Relaxed structures from a DFT study of the aqueous cleavage of the Si-O bond of Si(OH)F2-OSiH3 (a cluster model of SiO2) by NH3; 3 further explicit waters

They can include metastable forms and fragments. Learned potentials proposed many of the starting structures.

The reactants' complex (2 F, 13 H, 1 N, 5 O and 2 Si atoms, singlet), relaxed in B3LYP-D4 in a continuum of water:
23
pbc="F F F"
O -0.3 0.684 1.057
Si -1.859 0.699 0.899
F -2.637 0.17 2.212
F -2.462 2.188 0.728
O -2.451 -0.163 -0.342
Si -2.009 -1.127 -1.61
N 1.405 1.329 -0.966
O 0.997 -1.68 1.002
O 2.174 -1.365 -1.438
O 1.085 1.992 2.961
H 0.723 1.161 -0.171
H -3.189 -1.272 -2.491
H -0.892 -0.496 -2.353
H -1.585 -2.453 -1.106
H 2.183 1.915 -0.65
H 0.928 1.796 -1.744
H 1.763 0.398 -1.28
H 0.331 -2.38 1.082
H 0.486 -0.827 1.066
H 1.632 -1.777 -2.128
H 1.729 -1.602 -0.584
H 0.559 1.496 2.28
H 1.389 1.312 3.579

The products' complex (2 F, 13 H, 1 N, 5 O and 2 Si atoms, singlet), relaxed in B3LYP-D4 in a continuum of water:
23
pbc="F F F"
O -2.433 0.955 -0.443
Si -1.77 -0.323 -1.265
F -3.134 -1.307 -1.067
F -1.938 -0.367 -2.896
O 0.767 1.432 1.139
Si -0.243 1.22 2.431
N -0.215 0.783 -1.526
O 1.94 -1.972 -0.733
O 2.963 -0.026 0.858
O -0.754 -1.451 -0.571
H -3.316 0.795 -0.08
H 0.512 1.326 3.707
H -0.913 -0.105 2.396
H -1.261 2.292 2.365
H 0.185 1.075 -0.616
H -0.439 1.638 -2.044
H 0.528 0.308 -2.048
H 0.971 -1.787 -0.727
H 2.207 -1.898 -1.662
H 3.277 -0.45 1.672
H 1.607 0.887 1.092
H 2.647 -0.769 0.28
H -1.193 -2.257 -0.26

An intermediate (2 F, 13 H, 1 N, 5 O and 2 Si atoms, singlet), relaxed in B3LYP-D4 in a continuum of water:
23
pbc="F F F"
O 1.718 -1.363 0.372
Si 0.363 -1.01 1.304
F -0.619 -1.465 0.002
F 1.396 -0.544 2.63
O -0.26 0.554 1.243
Si 0.069 1.899 2.15
N -1.98 0.919 -0.971
O 1.833 -0.94 -2.313
O -0.43 0.293 -3.208
O -0.389 -2.154 2.262
H 2.559 -1.192 0.819
H -0.264 1.692 3.579
H 1.484 2.317 2.017
H -0.8 2.971 1.606
H -1.381 0.768 -0.13
H -2.289 1.896 -1.013
H 1.976 -1.804 -2.728
H 1.785 -1.126 -1.341
H -0.044 -2.185 3.166
H -2.802 0.311 -0.915
H -0.882 -0.328 -3.8
H 0.381 -0.19 -2.899
H -1.426 0.68 -1.833

An intermediate (2 F, 13 H, 1 N, 5 O and 2 Si atoms, singlet), relaxed in B3LYP-D4 in a continuum of water:
23
pbc="F F F"
O 0.187 -1.219 -0.176
Si -0.975 -0.576 -1.156
F -1.665 -1.506 -2.317
F 0.132 0.04 -2.279
O -1.66 0.897 -0.857
Si -1.368 2.451 -1.333
N -2.292 -1.352 0.063
O 3.114 -0.018 2.062
O 0.457 -0.616 2.504
O 2.82 -0.828 -0.546
H 0.27 -0.845 1.563
H -1.561 2.602 -2.795
H 0.009 2.864 -0.971
H -2.341 3.309 -0.619
H -3.254 -1.168 -0.241
H -2.207 -0.969 1.01
H -2.198 -2.369 0.148
H 3.018 -0.48 0.36
H 3.261 0.934 2.164
H -0.085 0.168 2.682
H 2.166 -0.16 2.31
H 1.137 -1.056 -0.424
H 3.034 -0.101 -1.151

An intermediate (2 F, 13 H, 1 N, 5 O and 2 Si atoms, singlet), relaxed in B3LYP-D4 in a continuum of water:
23
pbc="F F F"
O 0.119 1.038 1.442
Si 0.956 0.793 -0.05
F 2.44 0.4 0.661
F 1.36 2.444 -0.16
O 0.396 -0.809 -0.204
Si 0.727 -2.237 0.501
N 1.848 0.594 -1.783
O -2.201 -0.138 2.024
O -2.782 -0.017 -0.606
O -0.593 1.292 -1.092
H 0.231 1.924 1.812
H -0.336 -3.202 0.121
H 2.034 -2.784 0.043
H 0.765 -2.141 1.984
H 1.188 0.609 -2.566
H 2.532 1.336 -1.955
H 2.35 -0.296 -1.837
H -1.308 0.28 1.865
H -2.017 -1.004 2.416
H -2.669 -0.183 0.369
H -2.775 -0.894 -1.021
H -0.82 2.235 -1.037
H -1.445 0.761 -0.925

An intermediate (2 F, 13 H, 1 N, 5 O and 2 Si atoms, singlet), relaxed in B3LYP-D4 in a continuum of water:
23
pbc="F F F"
O -0.7 -1.468 0.935
Si 0.071 -1.199 -0.562
F 1.063 -0.759 -1.885
F -0.199 -2.727 -1.23
O 0.714 0.546 0.131
Si 1.686 1.634 -0.716
N 1.673 -1.92 0.275
O -2.82 1.306 0.135
O -0.802 1.646 1.884
O -1.318 -0.442 -1.255
H -1.631 -1.209 0.946
H 1.817 2.808 0.176
H 3.01 1.022 -0.944
H 1.052 2.045 -1.986
H 1.483 -2.84 0.683
H 2.025 -1.328 1.032
H 2.439 -2.042 -0.393
H -2.316 0.645 -0.413
H -3.621 0.843 0.424
H -1.648 1.555 1.367
H -0.924 1.107 2.68
H 0.143 0.937 0.889
H -1.197 -0.162 -2.173
